Relaxed structures: Pnma SrGd2O4(100) on Fd-3m Ge(111)

2 cells of SrGd2O4(100) on 6 of Ge(111), with [010] along [1-21]; the film is strained by +0.4% and +0.2% in the plane and +0.2% along its normal. The learned potential PET-MAD placed the film on the substrate, for up to three pairs of terminations. DFT then relaxed up to 6 Å on each side of the interface, with the rest of the substrate held and the rest of the film rigid, and the same atoms of each slab alone.

The interface (32 Gd, 84 Ge, 6 H, 64 O and 16 Sr atoms), relaxed in r2SCAN+rVV10:
202
Lattice="0 6.9296 0 -12.0024 0 0 0 0 57.6" pbc="T T F"
H -9.992 1.156 7.109
H -5.991 1.156 7.109
H -1.99 1.156 7.109
H -11.992 4.621 7.109
H -7.991 4.621 7.109
H -3.99 4.621 7.109
Ge -9.993 1.157 8.651
Ge -5.992 1.157 8.651
Ge -1.992 1.157 8.651
Ge -11.994 4.622 8.651
Ge -7.993 4.622 8.651
Ge -3.992 4.622 8.651
Ge -11.994 2.312 9.43
Ge -7.994 2.312 9.43
Ge -3.993 2.312 9.43
Ge -9.994 5.776 9.43
Ge -5.993 5.776 9.43
Ge -1.992 5.776 9.43
Ge -11.995 2.311 11.875
Ge -7.994 2.311 11.875
Ge -3.993 2.311 11.875
Ge -9.994 5.775 11.875
Ge -5.994 5.775 11.875
Ge -1.993 5.775 11.875
Ge -11.995 0.001 12.697
Ge -7.995 0.001 12.697
Ge -3.994 0.001 12.697
Ge -9.995 3.465 12.697
Ge -5.994 3.465 12.697
Ge -1.994 3.465 12.697
Ge -8.002 0 15.146
Ge -4.001 0 15.146
Ge 0 0 15.146
Ge -10.002 3.465 15.146
Ge -6.001 3.465 15.146
Ge -2 3.465 15.146
Ge -10.002 1.155 15.963
Ge -6.001 1.155 15.963
Ge -2 1.155 15.963
Ge -8.002 4.62 15.963
Ge -4.001 4.62 15.963
Ge 0 4.62 15.963
Ge -10.002 1.155 18.413
Ge -6.001 1.155 18.413
Ge -2 1.155 18.413
Ge -8.002 4.62 18.413
Ge -4.001 4.62 18.413
Ge 0 4.62 18.413
Ge -8.002 2.31 19.229
Ge -4.001 2.31 19.229
Ge 0 2.31 19.229
Ge -10.002 5.775 19.229
Ge -6.001 5.775 19.229
Ge -2 5.775 19.229
Ge -8.002 2.31 21.679
Ge -4.001 2.31 21.679
Ge 0 2.31 21.679
Ge -10.002 5.775 21.679
Ge -6.001 5.775 21.679
Ge -2 5.775 21.679
Ge -8.002 0 22.496
Ge -4.001 0 22.496
Ge 0 0 22.496
Ge -10.002 3.465 22.496
Ge -6.001 3.465 22.496
Ge -2 3.465 22.496
Ge -11.986 0.008 24.933
Ge -9.9 3.447 24.948
Ge -2.007 3.503 24.909
Ge -4.046 0.039 24.952
Ge -6.038 3.473 25.026
Ge -7.987 6.899 24.951
Ge -2.005 1.189 25.64
Ge -11.953 4.578 25.593
Ge -9.972 1.124 25.741
Ge -3.967 4.667 25.784
Ge -6.038 1.154 25.853
Ge -8.004 4.646 25.973
Ge -0.098 4.578 28.011
Ge -2.132 1.246 28.075
Ge -9.789 1.11 28.188
Ge -6.183 1.053 28.326
Ge -4.351 4.516 28.339
Ge -2.26 5.708 28.26
Ge -8.056 4.498 28.526
Ge -11.829 2.216 28.85
Ge -10.209 5.736 29.04
Ge -4.187 2.218 29.166
Ge -6.129 5.779 29.512
Ge -8.036 2.21 29.555
O -11.698 2.235 30.726
Sr -1.682 3.82 30.844
O -10.908 5.749 30.775
Sr -1.45 0.369 30.97
O -2.993 5.627 31.909
O -2.925 2.092 31.997
Gd -10.405 0.49 32.343
Gd -10.46 3.963 32.308
Gd -4.599 0.438 32.465
Gd -4.625 3.923 32.482
O -8.285 0.455 32.635
O -8.312 3.939 32.612
O -0.654 3.944 33.106
O -0.59 0.416 33.219
O -5.67 2.176 33.224
O -5.639 5.638 33.312
O -10.24 2.225 33.844
O -10.236 5.665 33.824
Gd -7.834 2.206 33.911
Gd -7.826 5.655 33.921
Gd -1.814 2.177 33.966
Gd -1.867 5.633 33.978
O -3.399 0.447 34.428
O -3.406 3.898 34.417
O -7.008 0.463 35.374
O -7.008 3.911 35.371
Sr -10.933 0.449 35.701
Sr -5.026 2.168 35.714
Sr -10.913 3.916 35.712
Sr -5.031 5.639 35.739
O -1.005 2.2 36.073
O -1.022 5.656 36.06
O -9.382 2.166 36.91
O -9.382 5.63 36.91
Gd -1.844 0.462 37.385
Gd -1.844 3.927 37.385
O -4.111 0.413 37.467
Gd -7.827 0.461 37.468
Gd -7.827 3.926 37.468
O -4.111 3.878 37.467
O -6.589 2.195 38.123
O -6.589 5.659 38.123
O -11.767 0.449 38.31
O -11.767 3.914 38.31
Gd -10.523 2.181 38.962
Gd -4.505 2.173 39.045
O -2.24 2.227 38.961
Gd -10.523 5.646 38.962
Gd -4.505 5.638 39.045
O -2.24 5.692 38.961
O -8.97 0.477 39.521
O -8.97 3.942 39.521
O -5.27 0.396 40.367
O -5.27 3.861 40.367
Sr -1.403 0.491 40.737
Sr -7.407 2.223 40.726
Sr -1.403 3.956 40.737
Sr -7.407 5.687 40.726
O -11.272 2.127 41.096
O -11.272 5.592 41.096
O -2.966 2.209 41.945
O -2.966 5.674 41.945
Gd -10.505 0.441 42.418
Gd -10.505 3.905 42.418
Gd -4.518 0.447 42.502
O -8.239 0.493 42.501
Gd -4.518 3.912 42.502
O -8.239 3.958 42.501
O -5.762 2.18 43.155
O -5.762 5.645 43.155
O -0.584 0.458 43.341
O -0.584 3.922 43.341
O -10.109 2.144 43.996
Gd -1.823 2.19 43.997
O -10.109 5.609 43.996
Gd -1.823 5.654 43.997
Gd -7.843 2.198 44.079
Gd -7.843 5.662 44.079
O -3.379 0.431 44.553
O -3.379 3.896 44.553
O -7.098 0.466 45.359
O -7.098 3.931 45.359
Sr -11.055 0.446 45.715
Sr -11.055 3.911 45.715
Sr -4.881 2.174 45.753
Sr -4.881 5.638 45.753
O -1.015 2.184 46.098
O -1.015 5.649 46.098
O -9.369 2.188 46.997
O -9.369 5.653 46.997
Gd -7.776 0.454 47.446
Gd -7.776 3.919 47.446
O -4.138 0.447 47.506
O -4.138 3.912 47.506
Gd -1.81 0.447 47.614
Gd -1.81 3.912 47.614
O -6.598 2.186 48.059
O -6.598 5.651 48.059
O -11.6 0.452 48.267
O -11.6 3.916 48.267
Gd -10.448 2.184 48.853
O -2.301 2.181 48.867
Gd -10.448 5.649 48.853
O -2.301 5.646 48.867
Gd -4.458 2.183 49.046
Gd -4.458 5.648 49.046
O -8.927 0.453 49.583
O -8.927 3.918 49.583
O -5.507 0.449 50.257
O -5.507 3.914 50.257
Sr -7.214 2.185 50.489
Sr -7.214 5.65 50.489

The strained slab of Pnma SrGd2O4(100) alone (32 Gd, 64 O and 16 Sr atoms), relaxed in r2SCAN+rVV10:
112
Lattice="0 6.9296 0 -12.0024 0 0 0 0 33.6" pbc="T T F"
Sr -1.232 0.489 6.991
Sr -1.232 3.954 6.991
O -11.509 2.221 7.17
O -11.509 5.685 7.17
O -2.923 2.221 7.862
O -2.923 5.686 7.862
Gd -10.459 0.487 8.406
Gd -10.459 3.952 8.406
O -8.278 0.486 8.604
Gd -4.468 0.488 8.614
O -8.278 3.951 8.604
Gd -4.468 3.953 8.614
O -5.614 2.22 9.242
O -5.614 5.685 9.242
O -0.607 0.489 9.378
O -0.607 3.954 9.378
Gd -7.82 2.219 9.919
Gd -7.82 5.683 9.919
O -10.166 2.219 9.989
O -10.166 5.684 9.989
Gd -1.781 2.222 10.054
Gd -1.781 5.687 10.053
O -3.391 0.49 10.503
O -3.391 3.955 10.503
O -6.98 0.485 11.418
O -6.98 3.95 11.418
Sr -10.891 0.479 11.765
Sr -5.05 2.213 11.803
Sr -10.891 3.944 11.765
Sr -5.05 5.677 11.803
O -1.037 2.233 12.137
O -1.037 5.698 12.137
O -9.374 2.2 12.98
O -9.374 5.665 12.98
O -4.103 0.448 13.536
Gd -7.819 0.496 13.537
Gd -1.837 0.496 13.454
O -4.103 3.913 13.536
Gd -7.819 3.96 13.537
Gd -1.837 3.961 13.454
O -6.581 2.229 14.193
O -6.581 5.694 14.193
O -11.759 0.483 14.38
O -11.759 3.948 14.38
Gd -10.515 2.215 15.031
O -2.233 2.261 15.031
Gd -10.515 5.68 15.031
O -2.233 5.726 15.031
Gd -4.498 2.208 15.114
Gd -4.498 5.673 15.114
O -8.962 0.511 15.591
O -8.962 3.976 15.591
O -5.262 0.431 16.437
O -5.262 3.895 16.437
Sr -1.395 0.526 16.807
Sr -7.399 2.257 16.796
Sr -1.395 3.99 16.807
Sr -7.399 5.722 16.796
O -11.264 2.161 17.166
O -11.264 5.626 17.166
O -2.958 2.243 18.015
O -2.958 5.708 18.015
Gd -10.498 0.475 18.488
Gd -10.498 3.94 18.488
O -8.232 0.528 18.571
Gd -4.51 0.481 18.572
Gd -4.51 3.946 18.572
O -8.232 3.992 18.571
O -5.755 2.214 19.224
O -5.755 5.679 19.224
O -0.577 0.492 19.411
O -0.577 3.957 19.411
O -10.101 2.178 20.066
Gd -7.835 2.232 20.148
Gd -1.815 2.224 20.067
O -10.101 5.643 20.066
Gd -7.835 5.697 20.148
Gd -1.815 5.689 20.067
O -3.371 0.465 20.623
O -3.371 3.93 20.623
O -7.09 0.5 21.429
O -7.09 3.965 21.429
Sr -11.047 0.481 21.785
Sr -4.873 2.208 21.823
Sr -11.047 3.946 21.785
Sr -4.873 5.673 21.823
O -1.007 2.219 22.168
O -1.007 5.683 22.168
O -9.361 2.222 23.067
O -9.361 5.687 23.067
Gd -7.768 0.488 23.515
Gd -7.768 3.953 23.515
O -4.13 0.482 23.576
O -4.13 3.947 23.576
Gd -1.802 0.481 23.684
Gd -1.802 3.946 23.684
O -6.59 2.22 24.128
O -6.59 5.685 24.128
O -11.593 0.486 24.336
O -11.593 3.951 24.336
Gd -10.44 2.218 24.923
O -2.294 2.215 24.936
Gd -10.44 5.683 24.923
O -2.294 5.68 24.936
Gd -4.451 2.217 25.115
Gd -4.451 5.682 25.115
O -8.92 0.487 25.653
O -8.92 3.952 25.653
O -5.499 0.484 26.326
O -5.499 3.948 26.326
Sr -7.206 2.219 26.559
Sr -7.206 5.684 26.559
